Relaxed structures: Sr3GeO5

In Sr3GeO5, one Ge atom in 4 was replaced by Si, Ga or In. All runs used one cell of 36 atoms, in which the atoms and the lattice relaxed.

Sr3GeO5 (I4/mcm), relaxed in r2SCAN:
{"group": "I4/mcm", "cell": {"a": 6.882, "c": 11.233}, "sites": [["Ge", "4b", 0, 0.5, 0.25], ["O", "4c", 0, 0, 0], ["O", "16l", 0.1408, 0.3592, 0.347], ["Sr", "4a", 0, 0, 0.25], ["Sr", "8h", 0.1803, 0.3197, 0]]}

Sr3GeO5 (I4/mcm), relaxed in PBEsol:
{"group": "I4/mcm", "cell": {"a": 6.83, "c": 11.208}, "sites": [["Ge", "4b", 0, 0.5, 0.25], ["O", "4c", 0, 0, 0], ["O", "16l", 0.1423, 0.3577, 0.3478], ["Sr", "4a", 0, 0, 0.25], ["Sr", "8h", 0.18, 0.32, 0]]}

Sr3GeO5 (I4/mcm), relaxed in HSEsol:
{"group": "I4/mcm", "cell": {"a": 6.802, "c": 11.136}, "sites": [["Ge", "4b", 0, 0.5, 0.25], ["O", "4c", 0, 0, 0], ["O", "16l", 0.1413, 0.3587, 0.3471], ["Sr", "4a", 0, 0, 0.25], ["Sr", "8h", 0.1803, 0.3197, 0]]}

Sr3GeO5 (I4/mcm), relaxed in HSE06:
{"group": "I4/mcm", "cell": {"a": 6.895, "c": 11.229}, "sites": [["Ge", "4b", 0, 0.5, 0.25], ["O", "4c", 0, 0, 0], ["O", "16l", 0.1402, 0.3598, 0.3467], ["Sr", "4a", 0, 0, 0.25], ["Sr", "8h", 0.1822, 0.3178, 0]]}

Si substituting for Ge in Sr3GeO5 (I4/mcm), 1 in 4, relaxed in r2SCAN:
{"group": "P-42m", "cell": {"a": 6.879, "c": 11.13}, "sites": [["Ge", "1a", 0, 0, 0], ["Ge", "1b", 0.5, 0.5, 0.5], ["Ge", "1d", 0.5, 0.5, 0], ["O", "4m", 0, 0.5, 0.2535], ["O", "4n", 0.1331, 0.1331, 0.41], ["O", "4n", 0.1408, 0.1408, 0.0979], ["O", "4n", 0.359, 0.359, 0.9022], ["O", "4n", 0.3597, 0.3597, 0.5975], ["Si", "1c", 0, 0, 0.5], ["Sr", "2e", 0, 0.5, 0], ["Sr", "2f", 0, 0.5, 0.5], ["Sr", "4n", 0.1794, 0.1794, 0.7475], ["Sr", "4n", 0.3182, 0.3182, 0.2531]]}

Si substituting for Ge in Sr3GeO5 (I4/mcm), 1 in 4, relaxed in PBEsol:
{"group": "P-42m", "cell": {"a": 6.827, "c": 11.104}, "sites": [["Ge", "1a", 0, 0, 0], ["Ge", "1b", 0.5, 0.5, 0.5], ["Ge", "1d", 0.5, 0.5, 0], ["O", "4m", 0, 0.5, 0.2537], ["O", "4n", 0.1346, 0.1346, 0.4092], ["O", "4n", 0.1423, 0.1423, 0.0988], ["O", "4n", 0.3575, 0.3575, 0.9014], ["O", "4n", 0.3582, 0.3582, 0.5983], ["Si", "1c", 0, 0, 0.5], ["Sr", "2e", 0, 0.5, 0], ["Sr", "2f", 0, 0.5, 0.5], ["Sr", "4n", 0.1791, 0.1791, 0.7475], ["Sr", "4n", 0.3186, 0.3186, 0.2532]]}

Si substituting for Ge in Sr3GeO5 (I4/mcm), 1 in 4, relaxed in HSEsol:
{"group": "P-42m", "cell": {"a": 6.8, "c": 11.034}, "sites": [["Ge", "1a", 0, 0, 0], ["Ge", "1b", 0.5, 0.5, 0.5], ["Ge", "1d", 0.5, 0.5, 0], ["O", "4m", 0, 0.5, 0.2535], ["O", "4n", 0.1339, 0.1339, 0.4096], ["O", "4n", 0.1413, 0.1413, 0.098], ["O", "4n", 0.3584, 0.3584, 0.9021], ["O", "4n", 0.3592, 0.3592, 0.5976], ["Si", "1c", 0, 0, 0.5], ["Sr", "2e", 0, 0.5, 0], ["Sr", "2f", 0, 0.5, 0.5], ["Sr", "4n", 0.1793, 0.1793, 0.7475], ["Sr", "4n", 0.3184, 0.3184, 0.253]]}

Si substituting for Ge in Sr3GeO5 (I4/mcm), 1 in 4, relaxed in HSE06:
{"group": "P-42m", "cell": {"a": 6.891, "c": 11.124}, "sites": [["Ge", "1a", 0, 0, 0], ["Ge", "1b", 0.5, 0.5, 0.5], ["Ge", "1d", 0.5, 0.5, 0], ["O", "4m", 0, 0.5, 0.2537], ["O", "4n", 0.1327, 0.1327, 0.4101], ["O", "4n", 0.1402, 0.1402, 0.0977], ["O", "4n", 0.3595, 0.3595, 0.9025], ["O", "4n", 0.3603, 0.3603, 0.5973], ["Si", "1c", 0, 0, 0.5], ["Sr", "2e", 0, 0.5, 0], ["Sr", "2f", 0, 0.5, 0.5], ["Sr", "4n", 0.1812, 0.1812, 0.7473], ["Sr", "4n", 0.3165, 0.3165, 0.2531]]}

Ga substituting for Ge in Sr3GeO5 (I4/mcm), 1 in 4, spin-polarized, relaxed in r2SCAN:
{"group": "P-42m", "cell": {"a": 6.855, "c": 11.274}, "sites": [["Ga", "1c", 0, 0, 0.5], ["Ge", "1a", 0, 0, 0], ["Ge", "1b", 0.5, 0.5, 0.5], ["Ge", "1d", 0.5, 0.5, 0], ["O", "4m", 0, 0.5, 0.2457], ["O", "4n", 0.1413, 0.1413, 0.0969], ["O", "4n", 0.1458, 0.1458, 0.3959], ["O", "4n", 0.3583, 0.3583, 0.9031], ["O", "4n", 0.3597, 0.3597, 0.5982], ["Sr", "2e", 0, 0.5, 0], ["Sr", "2f", 0, 0.5, 0.5], ["Sr", "4n", 0.1759, 0.1759, 0.7465], ["Sr", "4n", 0.321, 0.321, 0.2496]]}

Ga substituting for Ge in Sr3GeO5 (I4/mcm), 1 in 4, spin-polarized, relaxed in PBEsol:
{"group": "P-42m", "cell": {"a": 6.8, "c": 11.251}, "sites": [["Ga", "1c", 0, 0, 0.5], ["Ge", "1a", 0, 0, 0], ["Ge", "1b", 0.5, 0.5, 0.5], ["Ge", "1d", 0.5, 0.5, 0], ["O", "4m", 0, 0.5, 0.2453], ["O", "4n", 0.1428, 0.1428, 0.0977], ["O", "4n", 0.147, 0.147, 0.3953], ["O", "4n", 0.3567, 0.3567, 0.9023], ["O", "4n", 0.3581, 0.3581, 0.599], ["Sr", "2e", 0, 0.5, 0], ["Sr", "2f", 0, 0.5, 0.5], ["Sr", "4n", 0.1757, 0.1757, 0.7466], ["Sr", "4n", 0.3212, 0.3212, 0.2496]]}

Ga substituting for Ge in Sr3GeO5 (I4/mcm), 1 in 4, spin-polarized, relaxed in HSEsol:
{"group": "P-42m", "cell": {"a": 6.773, "c": 11.179}, "sites": [["Ga", "1c", 0, 0, 0.5], ["Ge", "1a", 0, 0, 0], ["Ge", "1b", 0.5, 0.5, 0.5], ["Ge", "1d", 0.5, 0.5, 0], ["O", "4m", 0, 0.5, 0.245], ["O", "4n", 0.1418, 0.1418, 0.0969], ["O", "4n", 0.1464, 0.1464, 0.3959], ["O", "4n", 0.3577, 0.3577, 0.9029], ["O", "4n", 0.3591, 0.3591, 0.5984], ["Sr", "2e", 0, 0.5, 0], ["Sr", "2f", 0, 0.5, 0.5], ["Sr", "4n", 0.1752, 0.1752, 0.7464], ["Sr", "4n", 0.3205, 0.3205, 0.2494]]}

Ga substituting for Ge in Sr3GeO5 (I4/mcm), 1 in 4, spin-polarized, relaxed in HSE06:
{"group": "P-42m", "cell": {"a": 6.866, "c": 11.271}, "sites": [["Ga", "1c", 0, 0, 0.5], ["Ge", "1a", 0, 0, 0], ["Ge", "1b", 0.5, 0.5, 0.5], ["Ge", "1d", 0.5, 0.5, 0], ["O", "4m", 0, 0.5, 0.2452], ["O", "4n", 0.1407, 0.1407, 0.0966], ["O", "4n", 0.1453, 0.1453, 0.3959], ["O", "4n", 0.3588, 0.3588, 0.9032], ["O", "4n", 0.3601, 0.3601, 0.5979], ["Sr", "2e", 0, 0.5, 0], ["Sr", "2f", 0, 0.5, 0.5], ["Sr", "4n", 0.1767, 0.1767, 0.7462], ["Sr", "4n", 0.3188, 0.3188, 0.2495]]}

In substituting for Ge in Sr3GeO5 (I4/mcm), 1 in 4, spin-polarized, relaxed in r2SCAN:
{"group": "P-42m", "cell": {"a": 6.862, "c": 11.49}, "sites": [["Ge", "1a", 0, 0, 0], ["Ge", "1b", 0.5, 0.5, 0.5], ["Ge", "1d", 0.5, 0.5, 0], ["In", "1c", 0, 0, 0.5], ["O", "4m", 0, 0.5, 0.2383], ["O", "4n", 0.1411, 0.1411, 0.0952], ["O", "4n", 0.1553, 0.1553, 0.3846], ["O", "4n", 0.3582, 0.3582, 0.5964], ["O", "4n", 0.3586, 0.3586, 0.9048], ["Sr", "2e", 0, 0.5, 0], ["Sr", "2f", 0, 0.5, 0.5], ["Sr", "4n", 0.1773, 0.1773, 0.7513], ["Sr", "4n", 0.3235, 0.3235, 0.2434]]}

In substituting for Ge in Sr3GeO5 (I4/mcm), 1 in 4, spin-polarized, relaxed in PBEsol:
{"group": "P-42m", "cell": {"a": 6.806, "c": 11.462}, "sites": [["Ge", "1a", 0, 0, 0], ["Ge", "1b", 0.5, 0.5, 0.5], ["Ge", "1d", 0.5, 0.5, 0], ["In", "1c", 0, 0, 0.5], ["O", "4m", 0, 0.5, 0.2376], ["O", "4n", 0.1426, 0.1426, 0.096], ["O", "4n", 0.1566, 0.1566, 0.3844], ["O", "4n", 0.3566, 0.3566, 0.5972], ["O", "4n", 0.357, 0.357, 0.904], ["Sr", "2e", 0, 0.5, 0], ["Sr", "2f", 0, 0.5, 0.5], ["Sr", "4n", 0.1773, 0.1773, 0.7512], ["Sr", "4n", 0.3237, 0.3237, 0.2433]]}

In substituting for Ge in Sr3GeO5 (I4/mcm), 1 in 4, spin-polarized, relaxed in HSEsol:
{"group": "P-42m", "cell": {"a": 6.779, "c": 11.392}, "sites": [["Ge", "1a", 0, 0, 0], ["Ge", "1b", 0.5, 0.5, 0.5], ["Ge", "1d", 0.5, 0.5, 0], ["In", "1c", 0, 0, 0.5], ["O", "4m", 0, 0.5, 0.2374], ["O", "4n", 0.1416, 0.1416, 0.0953], ["O", "4n", 0.1559, 0.1559, 0.3849], ["O", "4n", 0.3574, 0.3574, 0.5964], ["O", "4n", 0.358, 0.358, 0.9046], ["Sr", "2e", 0, 0.5, 0], ["Sr", "2f", 0, 0.5, 0.5], ["Sr", "4n", 0.1768, 0.1768, 0.7511], ["Sr", "4n", 0.3229, 0.3229, 0.2431]]}

In substituting for Ge in Sr3GeO5 (I4/mcm), 1 in 4, spin-polarized, relaxed in HSE06:
{"group": "P-42m", "cell": {"a": 6.873, "c": 11.489}, "sites": [["Ge", "1a", 0, 0, 0], ["Ge", "1b", 0.5, 0.5, 0.5], ["Ge", "1d", 0.5, 0.5, 0], ["In", "1c", 0, 0, 0.5], ["O", "4m", 0, 0.5, 0.2374], ["O", "4n", 0.1405, 0.1405, 0.0949], ["O", "4n", 0.1545, 0.1545, 0.3848], ["O", "4n", 0.3584, 0.3584, 0.5959], ["O", "4n", 0.3593, 0.3593, 0.9049], ["Sr", "2e", 0, 0.5, 0], ["Sr", "2f", 0, 0.5, 0.5], ["Sr", "4n", 0.1783, 0.1783, 0.7512], ["Sr", "4n", 0.321, 0.321, 0.2431]]}
